Relaxed surfaces of SbInLi4Zn2S8 (C2)

Miller indices refer to the conventional cell with roughly a = 8.0 Å, b = 10.8 Å, c = 8.0 Å, beta = 90.0°. A slab's termination, or an adsorbate's site, needn't be the most stable one. Unless it was free, the lattice is the bulk crystal's, which may come from another functional.

A (021) slab (3 In, 12 Li, 24 S, 3 Sb and 6 Zn atoms), relaxed in r2SCAN+rVV10 with the first 16 atoms held:
48
Lattice="7.9593 0 0 -3.9808 9.5977 0 0 0 26.5944" pbc="T T F"
Li 2.084 3.16 11.614
Zn 5.792 3.192 11.626
S -2.017 5.455 11.642
S 2.015 5.513 11.681
S -0.073 2.379 12.57
Sb 0 0.013 12.661
S 3.997 2.324 12.686
Li -0.001 9.593 12.688
Li -2.086 6.406 13.796
Zn 2.166 6.382 13.771
S 2.064 8.789 13.781
S -2.067 8.885 13.845
In 3.979 3.279 14.941
S 0.072 5.815 14.88
Li -0.001 3.253 14.98
S 3.961 5.728 14.974
S 2.952 8.49 7.304
S -2.896 8.575 7.282
Li -1.956 6.401 7.459
Zn 2.258 6.401 7.798
Sb 4.009 2.749 7.998
S 0.192 5.581 8.108
S 4.11 5.181 8.257
Li 0.053 3.241 8.557
Zn -2.079 9.427 9.315
S 2.06 2.202 9.363
S 5.936 2.3 9.425
Li 1.974 9.487 9.359
S -0.114 8.771 10.327
In -0.007 6.325 10.534
S 3.963 8.703 10.514
Li 3.997 6.151 10.562
Zn 1.877 0.078 16.037
Li 6.104 0.078 15.994
S 1.971 2.405 16.208
S 5.988 2.455 16.225
S -0.029 9.017 16.822
Sb 0.014 6.65 17.163
Li 3.908 6.626 17.189
S 4.045 9.128 17.288
In -0.069 1.844 17.931
Li 3.993 1.913 17.883
S -1.959 6.079 18.283
S 1.896 6.23 18.391
Zn 5.893 4.013 19.348
Li 1.966 4.224 19.666
S 3.969 3.153 19.783
S -0.088 3.052 19.928

A (001) slab (2 In, 8 Li, 16 S, 2 Sb and 4 Zn atoms), relaxed in r2SCAN+rVV10 with the first 16 atoms held:
32
Lattice="6.6718 0 0 -1.9242 6.3883 0 0 0 28.3829" pbc="T T F"
S 5.489 0.788 11.143
S 1.346 3.979 11.162
Li -0.882 3.253 11.257
Zn 1.323 6.233 11.291
S 2.334 0.711 13.178
In 2.411 3.166 13.213
S 4.739 3.947 13.248
Li -1.849 6.332 13.213
Zn -0.839 3.323 15.135
Li 1.378 6.294 15.169
S 5.575 0.905 15.283
S 1.325 3.951 15.264
S 4.7 4.038 17.138
Sb 6.652 0.013 17.195
Li 2.38 3.188 17.195
S 2.236 0.722 17.253
S 1.448 3.972 6.958
Li 1.452 6.227 7.326
S 5.642 0.962 7.36
Zn -0.415 3.236 7.685
Li 2.29 3.32 9.044
Sb -0.005 0.024 9.244
S 4.661 4.038 9.167
S 2.232 0.771 9.305
S 5.477 0.798 19.096
S 1.325 3.966 19.127
Li -0.897 3.291 19.349
Zn 1.317 6.225 19.292
In 2.804 2.996 20.788
Li -1.788 6.27 21.044
S 2.396 0.667 21.22
S 4.835 3.961 21.402

A (021) slab (5 In, 20 Li, 40 S, 5 Sb and 10 Zn atoms), relaxed in r2SCAN+rVV10 with the first 32 atoms held:
80
Lattice="7.9593 0 0 -3.9808 9.5977 0 0 0 35.4823" pbc="T T F"
Li -2.086 6.406 13.796
Zn 2.166 6.382 13.771
S 2.064 8.789 13.781
S -2.067 8.885 13.845
In 3.979 3.279 14.941
S 0.072 5.815 14.88
Li -0.001 3.253 14.98
S 3.961 5.728 14.974
Zn 1.812 0.204 16.07
Li 6.064 0.172 16.058
S 1.963 2.467 16.086
S 5.995 2.525 16.125
S -0.075 8.989 17.014
Sb -0.001 6.623 17.105
Li 3.978 6.605 17.132
S 3.996 8.934 17.13
Li 1.894 3.418 18.24
Zn 6.146 3.394 18.215
S -1.915 5.801 18.224
S 1.913 5.897 18.289
S 4.052 2.827 19.324
In -0.001 0.291 19.385
Li 3.979 0.265 19.424
S -0.018 2.74 19.418
Li -1.896 6.782 20.502
Zn 1.811 6.814 20.514
S 1.962 9.077 20.53
S -1.965 9.135 20.569
Sb 3.978 3.635 21.549
S 3.905 6.002 21.458
Li -0.001 3.618 21.576
S 0.016 5.947 21.574
S 2.954 8.493 7.283
S -2.896 8.587 7.277
Li -1.945 6.415 7.437
Zn 2.287 6.402 7.787
Sb 4.023 2.771 7.973
S 0.214 5.577 8.049
S 4.137 5.196 8.292
Li 0.078 3.244 8.502
S 2.074 2.218 9.337
Zn -2.097 9.45 9.303
Li 2.021 9.486 9.336
S 5.972 2.295 9.367
S -0.095 8.775 10.224
In 0.009 6.337 10.461
Li 4.047 6.154 10.623
S 3.986 8.721 10.56
Li 2.112 3.16 11.585
Zn 5.82 3.155 11.559
S -1.921 5.434 11.649
S 1.998 5.539 11.655
Li -0.007 9.592 12.509
S -0.053 2.394 12.595
Sb -0.002 0.04 12.716
S 4.024 2.34 12.667
S 2.066 2.784 22.62
S 5.913 2.849 22.632
Zn 2.101 0.355 22.698
Li 5.922 0.38 22.717
Li 3.961 6.944 23.822
In 0.056 6.989 23.815
S -3.903 9.429 23.846
S -0.021 9.407 23.898
Li 2.133 3.722 24.816
Zn 5.883 3.687 24.806
S -1.993 6.023 24.989
S 2.031 6.097 25.081
S -0.015 3.069 25.671
Sb 0.027 0.722 26.115
Li 3.923 0.692 26.128
S 4.072 3.172 26.074
Li 0.045 5.516 26.722
In 4.007 5.49 26.733
S 6.015 0.129 27.22
S 1.908 0.334 27.351
Zn 1.939 7.606 28.194
Li -1.996 7.868 28.537
S -0.003 6.778 28.605
S 3.925 6.66 28.755

A (100) slab (5 In, 20 Li, 40 S, 5 Sb and 10 Zn atoms), relaxed in r2SCAN+rVV10 with the first 26 atoms held:
80
Lattice="7.965 0 0 0 10.7099 0 0 0 34.1858" pbc="T T F"
S 6.053 9.29 13.186
Zn 2.06 2.699 14.926
S 0.057 1.364 15.027
Li 5.938 2.707 15.008
S 3.947 1.45 15.077
S 4.017 6.805 15.129
S 7.907 6.719 15.179
Li 2.027 8.062 15.198
Zn 5.904 8.054 15.28
S 1.912 3.935 17.02
Li -0.001 0.008 17.093
In 3.982 0.046 17.093
Sb -0.001 5.331 17.093
Li 3.982 5.448 17.093
S 1.931 9.417 17.11
S 6.033 9.417 17.075
S 6.052 3.935 17.166
Zn 2.06 8.054 18.905
S 0.057 6.719 19.007
Li 5.937 8.062 18.988
S 4.017 1.45 19.109
S 3.947 6.805 19.057
S 7.907 1.364 19.158
Li 2.026 2.707 19.178
Zn 5.904 2.699 19.26
S 1.911 9.29 20.999
S 3.968 6.501 6.96
S 7.845 6.551 7.284
Li 2.087 7.681 7.356
Zn 5.715 7.505 7.651
S 6.11 9.401 8.917
Li 3.884 5.33 8.977
S 1.872 3.807 9.077
S 1.896 9.384 9.064
Li 0.025 0.09 9.221
S 6.018 3.833 9.204
Sb 0.006 5.159 9.16
In 4.027 10.343 9.592
Zn 1.941 7.943 10.907
S 3.946 6.868 11.034
Li 6.03 8.036 10.988
S 0.018 6.643 11.075
S 4.018 1.416 11.185
S 7.904 1.373 11.243
Li 2.011 2.739 11.205
Zn 5.918 2.754 11.262
S 1.908 9.267 12.995
S 1.949 4.069 13.135
S 5.99 4.058 13.104
Li 7.951 5.329 13.125
In 3.976 5.456 13.069
Sb 0.007 10.673 13.131
Li 3.972 0.057 13.179
Li 3.992 0.057 21.007
S 1.974 4.058 21.082
S 6.015 4.069 21.051
Li 0.013 5.329 21.061
In 3.988 5.456 21.117
Sb 7.957 10.673 21.054
S 6.056 9.267 21.191
S 0.06 1.373 22.943
Zn 2.045 2.754 22.923
S 3.946 1.416 23.001
Li 5.953 2.739 22.981
S 7.945 6.643 23.111
S 4.018 6.868 23.152
Li 1.934 8.036 23.198
Zn 6.023 7.943 23.279
In 3.937 10.343 24.594
Li 7.939 0.09 24.965
S 1.946 3.833 24.982
Sb 7.957 5.159 25.026
S 6.092 3.807 25.109
S 6.067 9.384 25.122
Li 4.08 5.33 25.209
S 1.854 9.401 25.269
Zn 2.249 7.505 26.535
Li 5.877 7.681 26.83
S 0.119 6.551 26.902
S 3.996 6.501 27.226
